Relaxed crystal structures

MgHSCl (P63mc), relaxed in r2SCAN+rVV10:
{"group": "P6_3mc", "cell": {"a": 3.81, "c": 11.801}, "sites": [["Mg", "2b", "1/3", "2/3", 0], ["H", "2a", 0, 0, 0.2132], ["S", "2a", 0, 0, 0.0996], ["Cl", "2b", "1/3", "2/3", 0.3781]]}

MgSe (P42/mnm), relaxed in r2SCAN+rVV10:
{"group": "P4_2/mnm", "cell": {"a": 7.126, "c": 4.271}, "sites": [["Mg", "4g", 0.328, 0.672, 0], ["Se", "4f", 0.3096, 0.3096, 0]]}

MgSe (P42/mnm), relaxed in r2SCAN:
{"group": "P4_2/mnm", "cell": {"a": 7.168, "c": 4.267}, "sites": [["Mg", "4g", 0.3281, 0.6719, 0], ["Se", "4f", 0.3105, 0.3105, 0]]}

K2MgSiS4 (I-42m), relaxed in r2SCAN+rVV10:
{"group": "I-42m", "cell": {"a": 7.638, "c": 6.281}, "sites": [["K", "4c", 0, 0.5, 0], ["Mg", "2b", 0, 0, 0.5], ["Si", "2a", 0, 0, 0], ["S", "8i", 0.156, 0.156, 0.2126]]}

K2MgSiSe4 (I-42m), relaxed in r2SCAN+rVV10:
{"group": "I-42m", "cell": {"a": 7.958, "c": 6.565}, "sites": [["K", "4c", 0, 0.5, 0], ["Mg", "2b", 0, 0, 0.5], ["Si", "2a", 0, 0, 0], ["Se", "8i", 0.1607, 0.1607, 0.2164]]}

K2MgGeS4 (I-42m), relaxed in r2SCAN+rVV10:
{"group": "I-42m", "cell": {"a": 7.656, "c": 6.367}, "sites": [["K", "4c", 0, 0.5, 0], ["Mg", "2b", 0, 0, 0.5], ["Ge", "2a", 0, 0, 0], ["S", "8i", 0.1602, 0.1602, 0.222]]}

Rb2MgSiSe4 (I-42m), relaxed in r2SCAN+rVV10:
{"group": "I-42m", "cell": {"a": 8.217, "c": 6.628}, "sites": [["Rb", "4c", 0, 0.5, 0], ["Mg", "2b", 0, 0, 0.5], ["Si", "2a", 0, 0, 0], ["Se", "8i", 0.1549, 0.1549, 0.2165]]}

Cs2MgSiSe4 (I-42m), relaxed in r2SCAN+rVV10:
{"group": "I-42m", "cell": {"a": 8.526, "c": 6.802}, "sites": [["Cs", "4c", 0, 0.5, 0], ["Mg", "2b", 0, 0, 0.5], ["Si", "2a", 0, 0, 0], ["Se", "8i", 0.1477, 0.1477, 0.2157]]}
